Relaxed structures: amorphous Ge10Te90 oxide

A learned potential made each cell by melting and quenching, and DFT then relaxed it at 0 K.

A cell of the glass, with its volume free (Ge3O66Te30), relaxed in r2SCAN+rVV10:
99
Lattice="11.4803 0 0 0 11.4803 0 0 0 11.4803" pbc="T T T"
O 9.339 3.979 0.085
O 7.435 6.346 0.209
O 3.173 6.838 0.571
Te 11.058 4.668 0.652
O 10.375 6.439 0.659
O 9.882 1.452 0.807
Te 3.377 3.591 0.796
O 8.44 8.698 0.847
Te 0.277 0.386 0.898
O 4.285 1.913 1.127
Te 2.456 9.116 1.072
O 5.795 0.021 1.223
O 10.599 10.36 1.4
Te 8.665 10.412 1.574
O 1.728 10.804 1.674
O 1.833 3.561 1.833
Te 8.156 6.938 1.965
O 1.128 8.205 2.035
O 7.379 4.984 2.338
O 10.589 4.238 2.469
O 0.222 1.171 2.629
O 6.746 2.468 2.664
O 4.215 3.911 2.722
Te 4.571 6.893 2.708
O 6.612 7.737 2.68
Te 5.456 1.111 2.786
O 3.977 8.616 3.026
Te 10.075 2.449 3.382
Te 0.838 6.639 3.412
O 8.888 9.804 3.389
O 6.966 11.393 3.375
O 2.811 6.145 3.452
O 10.422 7.605 3.662
O 2.733 1.865 3.858
Te 2.788 3.897 3.983
Te 6.994 4.126 3.982
Te 11.079 9.259 4.272
O 2.388 10.708 4.393
O 8.719 3.548 4.502
O 5.078 6.392 4.522
O 9.542 0.612 4.729
O 11.377 2.742 4.698
O 1.185 8.131 4.662
Te 1.395 0.931 4.829
O 7.742 5.959 4.83
Te 7.991 11.106 4.96
O 0.727 5.583 5.09
O 4.29 3.736 5.245
Te 3.467 9.581 5.488
O 7.101 1.329 5.621
Te 6.532 7.18 5.572
O 4.788 10.852 5.712
O 10.207 9.325 5.95
Te 10.712 5.147 6.26
O 2.267 1.515 6.444
O 6.455 3.735 6.692
Ge 4.657 4.551 6.815
Te 4.278 1.453 6.925
O 3.182 5.526 6.948
O 10.797 6.95 6.852
O 5.786 6.084 6.98
O 2.355 10.071 6.998
O 8.095 7.46 7.051
Te 7.487 2.287 7.244
Ge 9.751 8.286 7.495
O 0.455 4.553 7.574
O 8.997 4.852 7.761
O 4.11 3.165 7.895
O 8.99 9.851 8.1
O 6.181 1.341 8.157
Te 1.878 6.186 8.215
O 5.064 9.556 8.266
O 3.702 0.568 8.507
Te 10.668 10.898 8.537
Te 7.944 6.098 8.607
O 11.282 9.005 8.626
Te 2.783 10.361 8.945
O 3.317 7.174 9.131
Te 1.554 2.927 9.242
O 9.41 7.283 9.162
O 1.18 11.384 9.159
O 2.231 4.742 9.481
Te 6.356 9.118 9.482
O 7.487 4.267 9.786
O 0.548 6.569 9.995
O 11.456 3.011 10.205
O 10.089 11.223 10.252
O 5.218 5.486 10.365
O 6.566 10.757 10.407
Ge 4.155 6.893 10.629
Te 11.067 7.992 10.626
Te 9.093 2.194 10.73
O 2.582 2.454 10.8
O 5.221 8.318 10.828
Te 5.208 0.654 10.94
O 3.724 10.979 10.857
O 1.273 9.058 10.986
O 7.368 2.049 11.384
Te 6.614 4.597 11.402

A cell of the glass, with its volume free (Ge4O68Te30), relaxed in r2SCAN+rVV10:
102
Lattice="11.7099 0 0 0 11.7099 0 0 0 11.7099" pbc="T T T"
O 0.229 5.292 0.122
Te 6.168 1.221 0.229
O 3.096 5.447 0.157
O 4.227 1.408 0.435
O 10.619 10.872 0.519
O 7.139 4.717 0.735
O 1.657 0.297 0.767
Te 3.812 3.708 0.802
O 11.297 1.963 0.854
O 9.342 6.459 0.946
O 7.434 11.614 1.01
Te 1.538 5.999 1.15
O 4.918 10.406 1.207
Te 8.944 4.444 1.408
Ge 11.677 0.333 1.489
Te 6.604 9.506 1.52
O 8.527 2.419 1.572
O 5.614 7.768 1.838
Te 3.09 10.184 1.848
Te 11.041 8.914 2.097
O 6.1 1.585 2.329
O 1.827 4.35 2.258
O 0.524 10.398 2.378
Te 7.902 1.17 2.831
O 9.485 9.499 2.867
O 3.657 6.098 3.016
O 10.852 0.764 3.058
O 3.366 8.82 3.163
O 3.275 11.455 3.196
O 6.705 9.942 3.279
Te 4.785 7.441 3.537
O 3.499 2.616 3.57
O 6.499 5.929 3.691
Te 1.936 1.35 3.775
O 0.36 5.595 3.82
O 0.224 8.277 3.763
O 9.645 6.679 3.98
Te 1.982 4.582 4.223
O 7.863 2.595 4.287
O 1.045 2.967 4.602
Te 8.272 8.174 4.686
Te 10.818 11.441 4.836
Te 4.834 1.889 4.936
Te 11.236 6.95 4.953
O 0.927 0.153 5.08
O 3.107 1.051 5.409
O 4.922 3.787 5.354
Te 6.81 5.25 5.385
O 7.828 0.371 5.635
O 9.828 8.677 5.624
O 10.289 1.348 5.68
Ge 8.691 2.123 5.807
O 5.015 10.755 5.887
O 7.861 6.76 6.008
O 9.514 3.771 6.097
O 7.291 9.284 6.114
Te 3.228 10.326 6.064
O 5.234 6.027 6.219
O 1.212 5.448 6.357
O 3.557 8.443 6.756
O 11.285 10.616 6.816
O 5.282 1.656 6.901
Ge 4.238 4.628 6.94
Te 7.058 10.934 6.93
O 3.019 3.342 6.978
O 7.806 2.499 7.41
Te 10.246 9.458 7.818
O 2.868 10.94 7.815
Te 9.373 4.335 7.934
O 3.355 5.865 7.943
O 10.813 5.628 7.974
O 8.715 10.798 7.971
O 5.571 4.192 8.07
Te 1.915 2.218 8.174
Te 1.098 5.688 8.183
Te 4.312 7.709 8.338
O 0.368 8.424 8.341
Te 6.189 2.446 8.447
O 10.338 2.944 8.637
O 1.308 3.894 8.918
O 5.002 9.481 9.072
Te 4.531 11.326 9.168
O 3.387 1.902 9.348
O 2.824 7.911 9.5
O 10.82 10.427 9.518
O 7.345 3.667 9.784
Te 1.33 9.211 9.795
O 1.021 1.351 9.978
O 8.153 6.298 10.149
O 9.796 1.177 10.485
O 3.209 11.242 10.524
Te 6.534 5.126 10.65
O 5.955 11.543 10.586
Te 9.436 10.993 10.729
Te 11.081 2.62 10.774
Te 9.78 6.988 10.889
O 5.019 3.784 11.02
Ge 2.52 1.182 11.101
O 9.21 8.759 11.143
O 0.729 8.213 11.213
O 9.574 3.972 11.437
O 2.327 2.914 11.668

A cell of the glass, with its volume free (Ge3O66Te30), relaxed in r2SCAN+rVV10:
99
Lattice="11.5188 0 0 0 11.5188 0 0 0 11.5188" pbc="T T T"
O 10.15 2.044 0.05
O 11.466 4.797 0.216
O 1.486 7.089 0.235
O 3.973 8.111 0.286
O 6.163 0.682 0.504
O 4.157 4.852 0.521
O 3.316 10.73 0.523
O 11.177 11.171 0.776
Te 9.871 5.464 1.017
O 8.417 10.531 1.148
Te 0.086 1.476 1.213
Te 10.117 9.689 1.269
Te 7.628 0.789 1.591
O 3.295 1.763 1.597
O 1.561 9.171 1.661
O 5.817 6.915 1.836
Te 5.403 8.732 1.89
O 9.199 4.111 2.135
Te 3.746 5.738 2.216
O 2.116 4.686 2.402
Te 6.875 4.481 2.528
O 11.021 6.129 2.594
O 10.236 1.301 2.759
O 1.55 0.081 2.886
O 4.887 4.446 3.031
O 3.847 8.638 2.983
Ge 2.526 9.927 3.001
O 6.685 11.371 2.978
O 6.915 2.619 3.127
O 10.216 9.648 3.099
O 0.154 3.452 3.205
O 3.879 11.107 3.546
Te 2.943 1.251 3.617
O 6.525 8.827 3.623
Te 0.734 5.222 3.716
Te 10.142 2.698 4.131
O 7.388 5.23 4.089
O 1.659 9.215 4.403
Te 9.039 8.068 4.575
Te 6.593 10.493 4.664
O 3.232 5.809 4.811
O 4.946 1.768 5.04
O 10.632 4.588 5.189
O 8.316 9.781 5.217
O 7.584 0.758 5.299
Te 6.651 2.404 5.253
Te 0.237 10.158 5.278
O 2.221 0.672 5.446
O 11.258 1.824 5.369
O 10.693 8.508 5.462
O 2.076 3.463 5.621
Te 3.748 4.477 5.959
O 8.563 7.057 6.071
Te 1.334 1.95 6.72
O 5.839 6.208 6.751
Ge 11.015 4.771 6.921
O 0.415 6.249 6.904
O 1.118 9.752 6.944
Te 7.63 5.378 7.065
O 10.513 10.962 7.144
O 3.946 8.278 7.188
Te 2.146 7.177 7.267
O 6.307 2.446 7.427
Te 5.779 8.125 7.353
O 3.088 5.413 7.503
O 3.169 2.088 7.645
Te 4.113 0.378 7.716
O 0.394 3.466 7.666
O 9.514 4.805 7.823
O 8.674 9.386 8.328
O 5.872 10.016 8.343
Te 8.715 11.265 8.285
O 7.946 6.848 8.397
Te 0.298 10.813 8.57
Te 10.021 7.819 8.67
O 6.847 4.673 8.803
O 2.993 11.061 8.916
O 8.621 2.366 9.13
O 2.041 7.139 9.147
O 5.607 7.454 9.149
O 5.267 0.887 9.191
Te 6.48 2.828 9.26
O 11.35 9.115 9.398
O 10.164 0.06 9.493
O 10.993 6.255 9.596
O 4.493 3.52 9.673
Te 10.03 3.249 10.003
O 7.655 11.314 9.994
Te 3.875 5.205 10.146
O 2.062 4.641 10.232
Te 5.952 10.544 10.191
Te 7.215 7.111 10.259
O 9.103 7.776 10.368
Ge 0.915 5.999 10.51
O 6.842 8.847 10.94
O 8.902 4.425 10.972
O 1.358 1.131 11.091
Te 3.239 1.002 11.402
Te 2.315 8.9 11.437

A cell of the glass, with its volume free (Ge3O66Te30), relaxed in r2SCAN+rVV10:
99
Lattice="11.4647 0 0 0 11.4647 0 0 0 11.4647" pbc="T T T"
O 7.94 0.237 0.142
Te 4.077 6.703 0.102
O 10.533 0.357 0.449
O 5.001 4.985 0.599
O 11.283 9.13 0.741
O 4.345 2.307 0.814
Te 1.247 2.87 0.831
Te 7.36 7.39 0.823
O 11.268 3.986 0.99
Te 11.202 7.264 0.951
O 2.474 4.283 1.152
O 8.93 5.3 1.159
Te 3.485 0.65 1.269
Te 7.249 1.508 1.349
O 2.399 9.574 1.378
Te 9.431 10.595 1.416
O 5.084 11.101 1.375
O 8.802 2.684 1.576
O 6.866 9.088 1.562
Ge 4.181 3.886 1.906
O 1.161 7.29 2.284
O 8.416 0.385 2.587
Te 9.471 4.188 2.569
O 5.883 3.632 2.685
O 9.974 7.74 2.683
Te 5.109 9.424 2.663
O 10.773 10.971 2.902
O 0.822 2.116 3.067
O 4.16 5.409 3.054
Te 1.763 9.159 3.206
O 3.39 2.815 3.272
Te 6.115 5.326 3.545
O 3.328 10.229 3.628
O 8.096 4.529 3.815
O 6.099 10.586 3.794
Te 10.381 1.078 3.909
Te 1.994 5.957 4.005
O 2.829 7.728 3.98
O 8.321 8.988 4.187
O 5.64 8.192 4.308
Te 2.163 1.942 4.42
Te 9.729 7.623 4.54
O 0.417 6.478 4.887
O 0.341 0.748 5.124
O 9.311 0.159 5.302
O 1.528 3.512 5.342
O 10.8 8.942 5.32
Te 6.809 9.334 5.276
O 5.806 4.952 5.357
O 2.986 5.783 5.746
O 10.376 3.317 6.048
O 7.354 7.528 6.182
O 4.269 3.053 6.397
O 1.686 8.81 6.569
Te 10.438 10.932 6.696
Ge 0.501 3.489 6.812
Te 4.292 4.902 6.791
O 8.567 5.274 6.832
O 3.975 0.555 6.97
Te 8.681 3.36 7.045
Te 3.227 10.116 6.951
O 8.93 9.832 7.178
Te 0.35 7.661 7.253
Te 5.481 1.64 7.361
O 0.931 1.981 7.614
O 0.424 4.931 7.771
Te 7.461 6.549 7.778
O 9.741 0.788 7.921
O 4.7 9.271 7.987
O 2.858 4.309 8.118
O 6.788 3.566 8.154
O 1.786 7.087 8.444
O 9.092 7.288 8.356
O 2.223 10.695 8.39
O 6.404 11.454 8.361
O 11.06 8.9 8.566
O 9.567 3.433 8.678
Ge 9.165 9.043 8.779
O 7.235 8.877 8.944
Te 1.946 1.34 9.148
O 4.886 2.156 9.083
Te 1.74 5.351 9.279
Te 5.806 10.027 9.407
O 0.383 0.371 9.713
Te 6.033 3.752 9.948
O 3.684 5.956 9.902
Te 9.945 0.728 9.973
O 9.424 10.353 9.985
O 7.685 5.152 10.085
O 10.535 5.787 10.167
O 1.278 2.897 10.298
Te 9.428 4.409 10.574
O 3.586 8.638 10.655
O 7.092 2.56 10.922
O 2.991 0.202 10.987
O 5.83 7.374 11.01
Te 1.826 9.26 10.961
O 1.329 7.384 11.155
O 8.7 8.009 11.228

A cell of the glass, with its volume free (Ge4O68Te30), relaxed in r2SCAN+rVV10:
102
Lattice="11.5251 0 0 0 11.5251 0 0 0 11.5251" pbc="T T T"
O 2.828 2.274 0.039
Te 4.556 2.983 0.222
Ge 11.488 9.645 0.165
Te 6.21 11.196 0.265
O 10.196 5.879 0.376
O 3.512 4.753 0.586
Te 3.263 9.291 0.595
O 0.048 3.12 0.79
O 1.658 10.228 0.79
Te 0.717 6.389 0.942
Te 8.687 7.046 0.93
O 10.687 10.938 1.099
O 0.047 8.158 1.227
O 7.74 5.453 1.428
Te 4.33 6.224 1.461
O 7.019 8.814 1.544
O 4.206 11.172 1.455
O 9.236 1.661 1.596
Te 8.85 3.686 1.688
O 2.604 7.004 1.76
O 6.863 0.207 1.942
O 0.826 1.023 2.44
O 7.114 3.158 2.355
Te 1.016 2.883 2.452
O 0.344 5.705 2.601
O 9.335 9.83 2.932
Te 10.593 11.454 2.924
O 4.952 1.854 2.989
O 4.323 5.302 3.145
Te 3.761 0.146 3.256
Te 7.558 9.304 3.262
Te 6.749 1.621 3.48
O 3.104 9.777 3.467
O 11.011 3.068 3.584
O 8.209 7.53 3.664
O 0.26 10.197 3.813
O 5.307 7.957 3.92
O 9.389 5.209 4.156
O 5.326 11.064 4.168
Te 10.18 6.914 4.488
Ge 3.853 8.685 4.596
O 2.294 2.928 4.668
Te 2.941 5.52 4.738
Te 6.261 6.297 4.677
O 2.656 7.427 4.82
O 6.438 2.996 4.97
Ge 10.57 4.012 5.049
O 0.874 0.742 5.315
O 11.483 5.575 5.364
O 9.146 3.018 5.584
O 4.647 5.745 5.65
Te 0.643 10.384 5.75
O 7.313 5.183 6.121
O 6.758 7.523 6.073
O 4.111 9.556 6.142
O 9.438 7.251 6.167
O 10.4 10.453 6.229
Te 1.681 2.231 6.271
O 5.003 0.817 6.384
O 0.048 3.181 6.366
Te 5.764 10.566 6.353
Te 7.502 3.295 6.492
O 7.863 0.815 6.742
O 2.452 5.273 6.68
O 0.777 7.79 6.925
Ge 7.993 6.679 7.222
O 4.669 3.243 7.354
Te 0.747 6.058 7.521
Te 9.488 0.696 7.683
O 9.104 5.232 7.79
O 1.167 11.478 7.864
Te 5.207 1.308 8.305
O 5.523 10.781 8.252
O 8.39 8.145 8.351
Te 3.976 4.602 8.455
O 6.664 6.26 8.509
O 3.413 1.148 8.632
O 4.433 7.759 8.551
O 9.117 10.683 8.749
O 2.302 3.739 8.794
Te 10.075 8.917 8.849
O 2.053 6.542 8.931
Te 2.741 8.377 9.029
O 8.821 1.846 9.11
O 10.691 6.759 9.308
Te 1.81 0.16 9.597
O 11.061 4.025 9.577
Te 9.575 5.26 9.673
Te 6.139 7.608 9.748
O 0.717 1.795 9.85
O 4.841 3.546 9.951
O 0.312 10.369 10.068
O 3.873 9.898 10.422
Te 1.213 3.517 10.537
O 5.083 6.516 10.813
O 7.894 6.976 10.766
O 9.939 8.94 10.786
O 2.3 8.009 10.884
O 7.913 0.184 11.018
O 5.409 1.208 11.009
Te 9.342 1.423 11.079
O 8.484 3.197 11.346

A cell of the glass, with its volume free (Ge3O66Te30), relaxed in r2SCAN+rVV10:
99
Lattice="11.5613 0 0 0 11.5613 0 0 0 11.5613" pbc="T T T"
Te 6.594 5.855 0.013
Te 1.956 1.315 0.259
Te 8.945 3.604 0.332
O 0.628 6.65 0.276
O 5.164 4.448 0.41
Te 2.201 8.24 0.371
O 9.463 9.814 0.423
Te 8.599 0.091 0.556
Te 10.463 8.242 0.661
Te 5.148 9.619 0.745
O 3.246 9.956 0.664
O 0.275 2.163 0.91
O 8.024 2.118 1
O 0.594 9.201 0.96
O 4.779 1.927 1.366
O 7.94 4.818 1.448
O 5.168 8.199 1.968
Te 4.488 3.92 2.109
O 9.647 0.357 2.203
O 10.02 3.952 2.24
O 4.866 10.983 2.283
O 1.258 4.22 2.396
O 2.065 1.653 2.729
O 5.405 5.63 2.748
O 2.805 6.351 2.726
Te 5.788 1.18 2.778
Te 0.396 2.6 2.806
O 8.805 6.662 3.047
O 7.813 9.364 3.059
O 5.882 3.159 3.221
Te 8.731 4.774 3.423
Te 2.906 11.303 3.534
Te 4.714 7.142 3.637
Te 1.259 5.886 3.68
O 10.435 8.738 3.923
O 4.27 1.07 4.02
Te 9.375 0.021 4.099
O 11.269 0.326 4.196
Te 8.257 8.142 4.32
O 8.768 1.733 4.512
O 6.487 7.238 4.503
O 3.801 9.977 4.649
O 10.216 4.958 4.706
O 1.493 7.763 4.669
O 2.094 4.724 4.91
O 2.052 0.229 5.185
O 4.493 5.86 5.445
Te 0.036 8.737 5.405
Ge 0.465 0.681 5.865
O 0.232 2.452 5.924
O 4.203 3.34 5.856
O 6.087 1.313 6.102
Te 3.785 9.074 6.389
O 7.328 9.704 6.359
Te 4.247 1.563 6.493
Te 7.762 2.568 6.466
Ge 3.123 4.774 6.457
O 10.725 7.438 6.464
Te 9.735 5.51 6.641
O 10.592 11.372 6.57
Te 5.885 5.673 6.77
O 11.546 5.04 7.031
O 2.359 6.349 6.985
O 2.057 9.501 7.096
O 9.444 3.608 7.167
O 8.41 1.063 7.331
O 4.66 10.448 7.31
O 1.351 0.777 7.54
O 5.947 7.401 7.484
O 2.166 3.644 7.558
Te 0.336 3.268 7.707
O 4.478 4.996 7.804
Te 6.806 10.6 7.851
O 6.819 3.282 8.057
O 4.45 1.751 8.404
Te 10.062 0.221 8.457
O 3.687 8.024 8.502
Te 1.892 7.248 8.579
O 9.653 5.969 8.711
O 8.835 10.403 8.666
O 11.52 10.376 8.86
Te 1.726 11.022 8.867
O 6.436 9.205 9.237
Ge 5.315 7.803 9.282
Te 9.012 7.605 9.355
Te 5.729 2.687 9.569
O 6.035 6.211 9.731
O 2.584 6.005 9.905
O 0.255 4.391 10.042
O 1.122 0.894 10.129
O 6.623 1.197 10.087
O 1.851 8.762 10.193
O 10.62 8.121 10.273
O 7.483 4.344 10.692
O 9.73 0.765 10.856
O 8.423 6.979 11.038
O 4.703 8.153 10.979
O 2.742 2.859 11.249
Te 1.514 4.982 11.211
